Relaxed point defects in MgZn4Se5 (I-4m2)

Each is one defect in a periodic cell, named by the atoms that it adds and removes. Nearby atoms may have rearranged, and its site needn't be the most stable one. Unless it was free, the lattice is the bulk crystal's, which may come from another functional.

One Se vacancy (Mg9Se44Zn36, charge +2), relaxed in r2SCAN+rVV10:
89
Lattice="12.067 0 0 0 12.067 0 6.0335 6.0335 14.288" pbc="T T T"
Se 12.067 2.013 1.533
Se 3.987 6.044 1.538
Se 8.078 6.04 1.532
Se 12.066 6.035 1.543
Se 3.99 10.048 1.538
Se 8.078 10.046 1.535
Se 12.066 10.058 1.542
Se 4.039 2.014 1.552
Se 8.03 2.012 1.552
Zn 6.034 5.534 2.605
Zn 6.035 10.553 2.611
Zn 2.008 2.007 2.914
Zn 10.062 2.007 2.916
Zn 6.035 2.011 2.968
Zn 1.976 5.975 2.966
Zn 10.086 5.976 2.964
Zn 1.977 10.116 2.964
Zn 10.088 10.116 2.964
Se 1.996 3.995 4.346
Se 10.076 3.997 4.347
Se 1.998 8.047 4.3
Se 10.063 8.046 4.302
Se 1.994 12.092 4.349
Se 6.034 4.01 4.406
Se 6.031 12.082 4.407
Se 10.075 12.091 4.35
Zn 3.965 3.994 5.745
Zn 8.103 3.995 5.745
Zn 12.065 8.044 5.739
Zn 3.964 12.1 5.745
Zn 8.1 12.098 5.741
Zn 12.07 4.007 5.767
Zn 12.069 12.074 5.769
Zn 3.542 8.047 6.093
Zn 8.519 8.046 6.097
Se 12.069 6.037 7.134
Se 12.07 10.05 7.14
Se 4.032 5.999 7.159
Se 8.031 5.997 7.165
Se 4.034 10.095 7.16
Se 8.031 10.097 7.164
Se 4.016 14.081 7.156
Se 8.05 14.079 7.152
Se 12.067 14.076 7.154
Zn 6.035 14.08 8.539
Zn 6.028 6.049 8.594
Zn 10.081 6.021 8.574
Zn 14.058 6.02 8.574
Zn 6.029 10.045 8.599
Zn 10.079 10.075 8.575
Zn 14.061 10.077 8.576
Zn 10.064 14.083 8.551
Zn 14.068 14.082 8.553
Se 10.057 8.047 9.935
Se 14.079 8.047 9.932
Se 6.034 12.077 9.929
Se 10.054 12.077 9.94
Se 14.079 12.077 9.943
Se 6.034 16.084 9.927
Se 10.054 16.086 9.941
Se 14.079 16.086 9.943
Se 6.034 8.045 9.952
Zn 8.053 8.045 11.339
Zn 12.07 8.046 11.336
Zn 16.082 8.042 11.335
Zn 12.065 12.049 11.322
Zn 8.042 12.074 11.326
Zn 16.093 12.073 11.326
Zn 8.041 16.085 11.326
Zn 12.066 16.111 11.323
Zn 16.093 16.085 11.326
Se 8.029 6.031 12.716
Se 12.066 6.037 12.742
Se 16.104 6.03 12.716
Se 8.027 10.062 12.715
Se 12.065 10.056 12.742
Se 16.105 10.058 12.712
Se 8.041 14.08 12.732
Se 12.065 14.08 12.699
Se 16.094 14.08 12.73
Mg 10.027 6.054 14.248
Mg 14.105 6.054 14.247
Mg 10.025 10.04 14.247
Mg 14.107 10.035 14.243
Mg 10.074 14.08 14.231
Mg 14.058 14.078 14.227
Mg 6.032 6.039 14.272
Mg 6.031 10.055 14.273
Mg 6.033 14.08 14.275

One Se vacancy (Mg9Se44Zn36, charge -2), relaxed in r2SCAN+rVV10:
89
Lattice="12.067 0 0 0 12.067 0 6.0335 6.0335 14.288" pbc="T T T"
Mg 3.994 0.02 0.021
Mg 0.036 4.022 -0.001
Mg 4.097 4.166 0.133
Mg 8.032 8.039 0.064
Mg 4.042 8.064 0.078
Mg 7.969 11.911 0.136
Se 8.043 1.958 1.544
Se 4.021 2.054 1.545
Se 8.159 5.971 1.5
Se 12.2 6.034 1.532
Se 11.957 10.065 1.533
Se 12.068 2.014 1.559
Se 3.952 10.1 1.558
Se 4.295 6.148 1.742
Se 7.78 9.934 1.745
Zn 10.156 6.048 2.908
Zn 1.929 10.043 2.916
Zn 9.916 9.99 2.934
Zn 2.027 2.025 2.974
Zn 6.032 1.994 2.981
Zn 10.041 1.991 2.973
Zn 2.164 6.097 2.952
Zn 6.492 6.354 3.409
Zn 5.597 9.648 3.528
Se 6.075 4.003 4.344
Se 10.072 4.019 4.339
Se 10.054 8.012 4.345
Se 10.013 12.033 4.347
Se 2.003 12.072 4.348
Se 2.06 4.054 4.351
Se 1.992 8.081 4.357
Se 6.001 12.06 4.351
Zn 7.651 7.598 5.133
Zn 4.343 8.486 5.248
Zn 12.092 4.037 5.714
Zn 12.051 8.059 5.721
Zn 12.046 12.064 5.714
Zn 8.044 3.974 5.772
Zn 4.095 4.134 5.762
Zn 7.981 11.972 5.769
Zn 4.033 12.116 5.777
Se 4.111 6.269 6.96
Se 7.945 9.834 6.956
Se 8.072 6.008 7.125
Se 12.09 6.04 7.131
Se 12.028 10.068 7.144
Se 12.07 14.083 7.131
Se 3.975 10.111 7.174
Se 8.05 14.014 7.157
Se 4.021 14.157 7.151
Zn 14.191 6.106 8.405
Zn 9.918 9.995 8.408
Zn 10.059 6.027 8.519
Zn 6.033 6.06 8.461
Zn 6.041 10.048 8.471
Zn 14.045 10.081 8.547
Zn 10.059 14.049 8.54
Zn 6.035 14.081 8.548
Zn 14.081 14.122 8.539
Se 6.037 8.049 9.942
Se 10.05 8.042 9.927
Se 14.073 8.048 9.928
Se 10.039 12.004 9.896
Se 6.043 12.053 9.938
Se 14.059 12.104 9.946
Se 6.034 16.118 9.924
Se 10.059 16.075 9.931
Se 14.093 16.165 9.896
Zn 12.062 8.035 11.337
Zn 16.085 8.017 11.326
Zn 8.05 8.066 11.341
Zn 8.054 12.062 11.341
Zn 12.041 12.06 11.337
Zn 16.087 12.071 11.33
Zn 8.047 16.096 11.332
Zn 12.077 16.106 11.323
Zn 16.09 16.106 11.325
Se 8.017 6.047 12.741
Se 16.126 10.04 12.721
Se 8.073 14.078 12.747
Se 12.065 14.086 12.731
Se 16.072 14.094 12.737
Se 12.054 6.03 12.76
Se 16.006 6.019 12.784
Se 8.124 10.073 12.787
Se 12.072 10.051 12.75
Mg 18.059 6.041 14.285
Mg 14.111 10.003 14.277
Mg 6.036 14.084 14.28

One Mg vacancy (Mg8Se45Zn36, charge -2), relaxed in r2SCAN+rVV10:
89
Lattice="12.067 0 0 0 12.067 0 6.0335 6.0335 14.288" pbc="T T T"
Mg 4.005 4.009 0.003
Mg 8.057 4.008 0
Mg 12.064 8.147 0.047
Mg 12.064 3.924 0.05
Se 12.067 1.856 1.44
Se 12.066 10.213 1.442
Se 8.058 2.003 1.547
Se 4.013 6.037 1.548
Se 8.05 6.034 1.545
Se 12.065 6.036 1.514
Se 4.012 10.066 1.548
Se 8.056 10.063 1.546
Se 4.01 2.006 1.551
Zn 1.896 2.014 2.866
Zn 6.036 1.994 2.91
Zn 10.167 2.011 2.863
Zn 1.979 6.036 2.949
Zn 6.033 6.03 2.94
Zn 10.081 6.034 2.947
Zn 1.902 10.07 2.864
Zn 6.036 10.066 2.91
Zn 10.166 10.06 2.865
Se 2.005 4.014 4.333
Se 6.033 4.012 4.333
Se 10.052 4.011 4.332
Se 2.003 8.063 4.329
Se 6.034 8.051 4.334
Se 10.052 8.059 4.331
Se 2.006 12.074 4.334
Se 6.035 12.065 4.344
Se 10.052 12.071 4.328
Zn 4.013 4.025 5.727
Zn 8.047 4.022 5.736
Zn 12.061 4.027 5.727
Zn 4.011 8.049 5.725
Zn 8.047 8.046 5.736
Zn 12.061 8.045 5.728
Zn 4.005 12.075 5.719
Zn 8.061 12.071 5.723
Zn 12.059 12.075 5.715
Se 4.016 6.038 7.137
Se 8.042 6.035 7.145
Se 12.066 6.036 7.143
Se 4.021 10.061 7.138
Se 8.039 10.06 7.144
Se 12.066 10.06 7.143
Se 4.019 14.083 7.143
Se 8.039 14.079 7.148
Se 12.065 14.085 7.149
Zn 6.025 6.042 8.571
Zn 10.056 6.04 8.559
Zn 14.074 6.04 8.56
Zn 6.027 10.04 8.565
Zn 10.053 10.052 8.552
Zn 14.078 10.053 8.551
Zn 6.026 14.096 8.568
Zn 10.052 14.088 8.558
Zn 14.077 14.088 8.559
Se 6.036 12.067 9.944
Se 6.029 8.048 9.958
Se 10.04 8.048 9.958
Se 14.089 8.048 9.956
Se 10.05 12.068 9.953
Se 14.089 12.068 9.953
Se 6.032 16.095 9.953
Se 10.043 16.096 9.955
Se 14.091 16.096 9.955
Zn 12.066 8.02 11.339
Zn 12.07 12.068 11.346
Zn 12.068 16.12 11.338
Zn 8.037 7.936 11.425
Zn 16.089 7.935 11.425
Zn 8.035 12.066 11.379
Zn 16.107 12.065 11.378
Zn 8.04 16.205 11.417
Zn 16.093 16.203 11.42
Se 8.035 10.045 12.742
Se 16.095 10.045 12.742
Se 12.064 10.051 12.742
Se 8.035 14.093 12.736
Se 12.065 14.087 12.739
Se 16.095 14.091 12.736
Se 7.886 6.035 12.847
Se 12.067 6.036 12.773
Se 16.244 6.034 12.846
Mg 9.954 6.037 14.238
Mg 14.178 6.033 14.238
Mg 10.037 14.096 14.287
Mg 14.091 14.093 14.285

One Mg vacancy (Mg8Se45Zn36, charge -1, atomic moments summing to 0.7 μB), relaxed in r2SCAN+rVV10:
89
Lattice="12.067 0 0 0 12.067 0 6.0335 6.0335 14.288" pbc="T T T"
Mg 12.07 3.917 0.036
Mg 4.01 4.016 0.002
Mg 8.052 4.013 0.001
Mg 12.063 8.15 0.023
Se 12.063 1.839 1.476
Se 4.014 6.038 1.548
Se 8.048 6.035 1.546
Se 12.064 6.036 1.508
Se 4.008 10.068 1.544
Se 8.053 10.06 1.549
Se 12.051 10.209 1.493
Se 4.008 2.01 1.551
Se 8.061 2.008 1.552
Zn 1.921 2.008 2.889
Zn 6.035 1.994 2.915
Zn 10.142 1.989 2.902
Zn 1.983 6.036 2.94
Zn 6.032 6.031 2.94
Zn 10.077 6.032 2.939
Zn 1.934 10.092 2.894
Zn 6.032 10.069 2.916
Zn 10.122 10.071 2.91
Se 1.997 4.016 4.331
Se 6.031 4.012 4.331
Se 10.062 4.012 4.33
Se 1.99 8.065 4.319
Se 6.028 8.052 4.329
Se 10.062 8.051 4.333
Se 6.031 12.066 4.345
Se 2.004 12.079 4.356
Se 10.048 12.067 4.365
Zn 4.012 4.021 5.722
Zn 8.046 4.018 5.726
Zn 12.062 4.021 5.738
Zn 4.007 8.058 5.715
Zn 8.043 8.053 5.725
Zn 12.063 8.051 5.739
Zn 4.013 12.073 5.731
Zn 8.043 12.07 5.741
Zn 12.062 12.071 5.744
Se 4.016 6.041 7.12
Se 8.047 6.037 7.127
Se 12.068 6.036 7.143
Se 4.017 10.057 7.139
Se 8.044 10.055 7.144
Se 4.017 14.083 7.142
Se 8.045 14.083 7.146
Se 12.067 10.054 7.162
Se 12.063 14.086 7.164
Zn 6.031 6.038 8.544
Zn 10.053 6.038 8.548
Zn 14.084 6.038 8.546
Zn 6.032 10.056 8.549
Zn 10.048 10.057 8.562
Zn 14.085 10.054 8.562
Zn 6.031 14.085 8.551
Zn 10.046 14.091 8.569
Zn 14.082 14.087 8.563
Se 6.044 8.048 9.928
Se 6.036 12.069 9.942
Se 6.035 16.091 9.925
Se 10.052 8.04 9.955
Se 14.092 8.035 9.96
Se 10.048 12.07 9.958
Se 14.091 12.069 9.957
Se 10.044 16.107 9.96
Se 14.088 16.104 9.955
Zn 12.07 12.07 11.345
Zn 12.068 16.117 11.346
Zn 8.043 7.959 11.394
Zn 12.07 8.026 11.35
Zn 16.119 7.972 11.382
Zn 8.032 12.066 11.375
Zn 16.108 12.062 11.373
Zn 8.025 16.185 11.392
Zn 16.109 16.161 11.381
Se 8.039 10.042 12.741
Se 16.096 10.039 12.744
Se 12.065 10.055 12.742
Se 8.037 14.097 12.734
Se 12.064 14.087 12.739
Se 16.091 14.089 12.736
Se 7.861 6.039 12.814
Se 12.066 6.036 12.78
Se 16.246 6.028 12.793
Mg 9.944 6.043 14.253
Mg 14.181 6.034 14.264
Mg 10.041 14.091 14.286
Mg 14.084 14.088 14.286

One Zn vacancy (Mg9Se45Zn35, charge -2), relaxed in r2SCAN+rVV10:
89
Lattice="12.067 0 0 0 12.067 0 6.0335 6.0335 14.288" pbc="T T T"
Mg 4.021 4.021 0.004
Mg 8.042 4.021 0.003
Mg 12.065 4.009 0.02
Mg 8.044 8.048 0.002
Mg 4.021 8.051 0.003
Mg 12.065 8.061 0.02
Mg 4.022 12.069 0.014
Mg 8.042 12.068 0.014
Mg 12.064 12.067 0.04
Se 12.068 6.035 1.546
Se 8.053 10.052 1.548
Se 4.009 2.016 1.553
Se 8.054 2.017 1.551
Se 12.063 2.015 1.568
Se 4.022 6.036 1.551
Se 8.047 6.035 1.552
Se 4.018 10.054 1.554
Se 12.066 10.053 1.57
Zn 6.033 1.999 2.944
Zn 6.04 10.072 2.949
Zn 2.009 1.915 3.029
Zn 10.048 1.917 3.031
Zn 2.005 6.035 2.98
Zn 6.035 6.033 2.964
Zn 10.064 6.038 2.981
Zn 2.018 10.149 3.025
Zn 10.046 10.146 3.028
Se 2.004 4.019 4.349
Se 2.002 8.05 4.348
Se 6.036 8.05 4.349
Se 6.036 4.018 4.352
Se 10.063 4.022 4.351
Se 10.068 8.051 4.354
Se 1.9 12.065 4.44
Se 6.034 12.07 4.351
Se 10.171 12.065 4.439
Zn 4.007 4.002 5.746
Zn 4.005 8.067 5.739
Zn 8.063 8.069 5.745
Zn 3.949 12.066 5.661
Zn 8.123 12.064 5.657
Zn 12.071 3.946 5.819
Zn 8.062 4.001 5.751
Zn 12.073 8.118 5.824
Se 4.019 6.037 7.135
Se 8.05 6.037 7.135
Se 12.071 6.031 7.131
Se 4.018 10.067 7.143
Se 8.055 10.07 7.143
Se 12.07 10.164 7.051
Se 12.071 13.971 7.051
Se 4.021 14.066 7.143
Se 8.055 14.061 7.141
Zn 6.036 6.032 8.522
Zn 10.074 6.032 8.531
Zn 14.064 6.034 8.538
Zn 10.153 10.044 8.466
Zn 13.986 10.047 8.466
Zn 6.038 10.057 8.51
Zn 6.041 14.073 8.512
Zn 10.153 14.093 8.463
Zn 13.989 14.09 8.464
Se 6.036 8.042 9.931
Se 10.052 8.046 9.932
Se 14.082 8.05 9.934
Se 6.036 12.065 9.935
Se 10.053 12.069 9.911
Se 14.08 12.068 9.915
Se 6.036 16.088 9.932
Se 10.053 16.086 9.932
Se 14.083 16.084 9.934
Zn 8.049 8.043 11.33
Zn 12.066 8.043 11.32
Zn 16.087 8.041 11.328
Zn 8.062 12.066 11.313
Zn 12.064 12.07 11.294
Zn 16.076 12.064 11.311
Zn 8.05 16.091 11.33
Zn 12.067 16.093 11.32
Zn 16.088 16.09 11.328
Se 8.038 6.034 12.746
Se 12.066 6.035 12.74
Se 16.094 6.033 12.745
Se 8.04 10.059 12.739
Se 12.065 10.063 12.732
Se 16.092 10.057 12.738
Se 8.039 14.076 12.739
Se 12.066 14.076 12.734
Se 16.093 14.075 12.737

One Zn vacancy (Mg9Se45Zn35, charge -1, atomic moments summing to 0.7 μB), relaxed in r2SCAN+rVV10:
89
Lattice="12.067 0 0 0 12.067 0 6.0335 6.0335 14.288" pbc="T T T"
Mg 4.024 0.003 0.009
Mg 8.05 0.004 0.011
Mg 4.018 4.013 0.011
Mg 8.048 4.016 0.013
Mg 12.066 4.01 0.013
Mg 4.021 8.048 0.004
Mg 8.049 8.052 0.01
Mg 12.066 8.056 0.014
Mg 12.066 12.067 0.016
Se 12.069 6.031 1.547
Se 4.008 2.006 1.571
Se 8.063 2.007 1.574
Se 12.066 2.007 1.567
Se 4.024 6.032 1.553
Se 8.048 6.034 1.556
Se 4.026 10.056 1.557
Se 8.066 10.062 1.567
Se 12.075 10.058 1.565
Zn 1.999 1.92 3.031
Zn 6.035 2.005 2.956
Zn 10.071 1.951 3.029
Zn 2.009 6.025 2.968
Zn 6.036 6.031 2.962
Zn 10.066 6.032 2.97
Zn 2.025 10.132 3.015
Zn 6.044 10.063 2.954
Zn 10.075 10.13 3.022
Se 2.012 8.041 4.336
Se 6.036 8.045 4.349
Se 10.057 8.047 4.344
Se 2.003 4.011 4.351
Se 6.035 4.02 4.356
Se 10.06 4.025 4.359
Se 1.913 12.046 4.448
Se 6.038 12.068 4.355
Se 10.128 12.069 4.448
Zn 4.009 4.005 5.745
Zn 4.012 8.056 5.737
Zn 8.054 8.059 5.745
Zn 3.967 12.066 5.68
Zn 8.091 12.078 5.71
Zn 8.052 4.006 5.754
Zn 12.068 3.96 5.806
Zn 12.072 8.084 5.767
Se 4.023 6.034 7.134
Se 8.05 6.036 7.138
Se 12.072 6.034 7.13
Se 4.026 10.062 7.135
Se 8.044 10.063 7.142
Se 12.067 10.113 7.052
Se 12.052 13.982 7.055
Se 4.018 14.065 7.139
Se 8.039 14.075 7.155
Zn 6.037 6.031 8.525
Zn 10.07 6.035 8.529
Zn 14.074 6.034 8.531
Zn 6.035 10.055 8.522
Zn 10.118 10.078 8.47
Zn 14.022 10.077 8.466
Zn 6.027 14.073 8.525
Zn 10.125 14.095 8.473
Zn 14.002 14.075 8.462
Se 6.035 8.042 9.929
Se 10.061 8.061 9.913
Se 14.074 8.063 9.912
Se 6.032 12.063 9.935
Se 10.056 12.078 9.921
Se 14.075 12.071 9.921
Se 6.032 16.089 9.932
Se 10.056 16.09 9.929
Se 14.074 16.079 9.918
Zn 8.052 8.054 11.32
Zn 12.069 8.055 11.319
Zn 16.085 8.054 11.319
Zn 8.054 12.069 11.318
Zn 12.065 12.069 11.316
Zn 16.081 12.068 11.318
Zn 8.048 16.089 11.326
Zn 12.068 16.095 11.322
Zn 16.083 16.085 11.32
Se 8.046 6.04 12.731
Se 12.071 6.043 12.734
Se 16.089 6.037 12.726
Se 8.043 10.059 12.736
Se 12.067 10.058 12.743
Se 16.089 10.058 12.736
Se 8.042 14.079 12.736
Se 12.069 14.083 12.738
Se 16.09 14.078 12.736

One interstitial Se atom (Mg9Se46Zn36, charge -2), loosely relaxed in r2SCAN+rVV10:
91
Lattice="12.067 0 0 0 12.067 0 6.0335 6.0335 14.288" pbc="T T T"
Mg 4.022 4.023 0
Mg 4.019 8.069 0.038
Mg 11.889 8.223 -0.001
Se 10.055 10.055 0.003
Mg 11.891 11.884 -0.001
Mg 4.019 12.043 0.036
Se 8.046 1.967 1.479
Se 12.061 1.966 1.478
Se 8.048 6.073 1.483
Se 12.058 6.075 1.48
Se 4.02 2.015 1.553
Se 4.018 6.031 1.556
Se 4.021 10.056 1.612
Se 7.664 10.051 1.863
Se 12.44 10.051 1.872
Zn 10.047 10.054 2.689
Zn 1.975 1.99 2.916
Zn 6.063 1.989 2.918
Zn 10.053 2.012 2.881
Zn 10.054 6.024 2.89
Zn 1.971 6.055 2.919
Zn 6.062 6.055 2.919
Zn 2.229 10.053 3.242
Zn 5.813 10.051 3.238
Se 2 4.022 4.318
Se 6.039 4.022 4.321
Se 10.056 4.017 4.3
Se 10.051 8.044 4.254
Se 10.052 12.066 4.254
Se 2.058 7.955 4.47
Se 5.98 7.955 4.47
Se 2.062 12.155 4.466
Se 5.978 12.153 4.467
Zn 4.017 4.023 5.72
Zn 8.058 4.023 5.715
Zn 12.051 4.025 5.717
Zn 8.094 8.001 5.698
Zn 12.01 8.001 5.695
Zn 8.092 12.099 5.694
Zn 12.014 12.102 5.691
Zn 4.017 7.939 5.888
Zn 4.018 12.161 5.889
Se 8.131 10.052 7.043
Se 11.985 10.054 7.043
Se 8.068 6.01 7.143
Se 12.046 6.012 7.146
Se 4.028 10.051 7.143
Se 8.067 14.097 7.137
Se 12.044 14.097 7.14
Se 4.026 5.945 7.245
Se 4.026 14.162 7.24
Zn 6.137 10.063 8.401
Zn 13.984 10.062 8.398
Zn 6.078 5.984 8.587
Zn 10.055 6.018 8.571
Zn 14.043 5.987 8.588
Zn 10.057 10.061 8.563
Zn 6.078 14.13 8.586
Zn 10.053 14.092 8.569
Zn 14.041 14.127 8.585
Se 6.125 8.098 9.815
Se 13.99 8.1 9.816
Se 6.121 12.021 9.821
Se 13.992 12.018 9.821
Se 10.058 8.04 9.961
Se 10.057 12.077 9.966
Se 6.039 16.09 10.025
Se 10.057 16.087 9.984
Se 14.069 16.089 10.021
Zn 16.092 8.255 11.044
Zn 16.09 11.851 11.051
Zn 8.027 8.018 11.364
Zn 12.088 8.015 11.367
Zn 8.026 12.105 11.366
Zn 12.088 12.101 11.369
Zn 8.052 16.092 11.398
Zn 12.062 16.091 11.402
Zn 16.085 16.09 11.568
Se 16.087 6.398 12.415
Se 16.087 13.713 12.414
Se 8.049 10.06 12.73
Se 12.064 10.057 12.732
Se 16.091 10.051 12.671
Se 8.001 6.033 12.801
Se 12.107 6.031 12.804
Se 8.002 14.086 12.804
Se 12.106 14.085 12.805
Mg 14.103 10.055 14.248
Mg 18.077 10.055 14.249
Mg 14.253 14.254 14.286
Mg 14.252 17.92 14.286

One interstitial Se atom (Mg9Se46Zn36, charge -1, atomic moments summing to 0.7 μB), loosely relaxed in r2SCAN+rVV10:
91
Lattice="12.067 0 0 0 12.067 0 6.0335 6.0335 14.288" pbc="T T T"
Mg 4.015 8.066 0.04
Mg 8.176 8.179 0
Mg 11.922 8.186 0
Se 10.047 10.045 0.011
Mg 4.019 12.047 0.036
Se 8.048 1.972 1.484
Se 12.06 1.975 1.484
Se 8.05 6.063 1.492
Se 12.055 6.068 1.489
Se 4.021 2.016 1.551
Se 4.019 6.031 1.555
Se 4.02 10.057 1.63
Se 7.716 10.05 1.849
Se 12.395 10.058 1.846
Zn 10.059 10.056 2.824
Zn 1.985 1.995 2.917
Zn 6.056 1.994 2.918
Zn 10.054 2.024 2.884
Zn 1.98 6.043 2.919
Zn 6.055 6.043 2.922
Zn 10.055 6.019 2.898
Zn 2.202 10.054 3.257
Zn 5.835 10.054 3.256
Se 1.998 4.02 4.319
Se 6.037 4.018 4.321
Se 10.053 4.018 4.306
Se 10.06 8.032 4.28
Se 10.059 12.083 4.276
Se 2.055 7.954 4.46
Se 5.985 7.956 4.463
Se 2.057 12.155 4.461
Se 5.987 12.153 4.463
Zn 4.015 4.027 5.716
Zn 8.053 4.023 5.716
Zn 12.051 4.025 5.717
Zn 8.086 8.003 5.709
Zn 12.028 8.004 5.715
Zn 8.088 12.095 5.709
Zn 12.028 12.1 5.714
Zn 4.017 7.95 5.884
Zn 4.02 12.158 5.884
Se 8.067 6.011 7.141
Se 12.047 6.011 7.148
Se 4.024 10.055 7.142
Se 8.124 10.052 7.051
Se 11.984 10.053 7.055
Se 8.067 14.097 7.136
Se 12.044 14.101 7.142
Se 4.028 5.952 7.236
Se 4.029 14.162 7.23
Zn 6.126 10.063 8.405
Zn 13.987 10.062 8.402
Zn 6.077 5.992 8.577
Zn 10.054 6.024 8.568
Zn 14.047 5.994 8.574
Zn 10.053 10.062 8.568
Zn 6.076 14.115 8.572
Zn 10.052 14.092 8.567
Zn 14.046 14.112 8.567
Se 6.124 8.094 9.823
Se 13.992 8.094 9.821
Se 6.121 12.025 9.831
Se 13.993 12.023 9.828
Se 10.059 8.041 9.962
Se 10.059 12.078 9.964
Se 6.053 16.086 10.002
Se 10.057 16.091 9.975
Se 14.054 16.085 9.995
Zn 16.092 8.231 11.031
Zn 16.09 11.878 11.039
Zn 8.036 8.023 11.362
Zn 12.083 8.022 11.365
Zn 8.037 12.097 11.365
Zn 12.082 12.093 11.368
Zn 8.06 16.09 11.39
Zn 12.052 16.089 11.394
Zn 16.083 16.09 11.434
Se 16.09 6.344 12.433
Se 16.081 13.768 12.434
Se 8.048 10.06 12.729
Se 12.062 10.057 12.732
Se 16.089 10.054 12.653
Se 8.009 6.029 12.792
Se 12.1 6.028 12.795
Se 8.005 14.089 12.796
Se 12.095 14.086 12.798
Mg 14.099 10.053 14.245
Mg 18.079 10.057 14.245
Mg 10.053 10.058 14.286
Mg 14.217 17.953 14.283
Mg 17.958 17.955 14.284

One interstitial Mg atom (Mg10Se45Zn36, charge +2), loosely relaxed in r2SCAN+rVV10:
91
Lattice="12.067 0 0 0 12.067 0 6.0335 6.0335 14.288" pbc="T T T"
Se 4.017 2.01 1.543
Se 12.073 2.01 1.545
Se 3.996 6.031 1.519
Se 8.048 6.028 1.53
Se 12.103 6.03 1.519
Se 3.992 10.057 1.517
Se 8.047 10.054 1.528
Se 12.102 10.057 1.517
Se 8.043 2.008 1.55
Zn 2.013 2.008 2.945
Zn 6.015 2.005 2.925
Zn 10.073 2.007 2.923
Zn 5.902 5.909 2.963
Zn 10.203 5.914 2.966
Zn 2.018 5.996 2.96
Mg 8.047 8.042 2.972
Zn 2.015 10.09 2.958
Zn 5.898 10.171 2.959
Zn 10.2 10.171 2.962
Se 2.013 8.044 4.316
Se 2.009 4.01 4.353
Se 6.034 3.982 4.373
Se 10.06 3.984 4.37
Se 6.001 8.043 4.376
Se 10.092 8.043 4.378
Se 2.009 12.074 4.352
Se 6.031 12.097 4.371
Se 10.059 12.099 4.371
Zn 4.003 4.003 5.759
Zn 8.049 4.003 5.764
Zn 12.082 4.003 5.763
Zn 4.002 12.083 5.757
Zn 8.045 12.078 5.76
Zn 12.084 12.085 5.76
Zn 3.873 8.043 5.867
Zn 8.043 8.042 5.942
Zn 12.219 8.046 5.868
Se 8.046 14.074 7.148
Se 4.02 6.016 7.154
Se 8.04 5.997 7.175
Se 12.064 6.018 7.154
Se 4.018 10.072 7.153
Se 8.039 10.088 7.174
Se 12.064 10.074 7.154
Se 4.021 14.076 7.151
Se 12.072 14.077 7.154
Zn 6.033 14.079 8.539
Zn 10.06 14.079 8.539
Zn 14.081 14.079 8.543
Zn 6.019 6.039 8.573
Zn 10.061 6.038 8.569
Zn 14.075 6.031 8.565
Zn 6.018 10.064 8.571
Zn 10.06 10.062 8.568
Zn 14.074 10.069 8.567
Se 10.056 8.049 9.932
Se 14.077 8.048 9.935
Se 6.034 8.051 9.936
Se 6.032 12.075 9.932
Se 10.053 12.073 9.93
Se 14.076 12.074 9.939
Se 6.035 16.086 9.928
Se 10.053 16.086 9.926
Se 14.077 16.087 9.936
Zn 8.047 8.043 11.326
Zn 12.064 8.042 11.319
Zn 16.09 8.043 11.319
Zn 12.06 12.049 11.309
Zn 16.09 12.048 11.31
Zn 8.044 12.059 11.319
Zn 8.045 16.093 11.319
Zn 12.061 16.103 11.305
Zn 16.093 16.105 11.306
Se 8.044 6.033 12.716
Se 12.056 6.03 12.725
Se 16.098 6.032 12.726
Se 8.043 10.054 12.717
Se 12.056 10.054 12.725
Se 16.098 10.054 12.727
Se 8.041 14.077 12.708
Se 12.019 14.077 12.689
Se 16.13 14.077 12.689
Mg 14.073 14.073 14.081
Mg 14.076 6.103 14.21
Mg 14.076 9.98 14.21
Mg 6.045 6.054 14.262
Mg 10.042 6.053 14.262
Mg 6.044 10.034 14.263
Mg 10.042 10.035 14.262
Mg 6.048 14.077 14.254
Mg 10.034 14.078 14.253
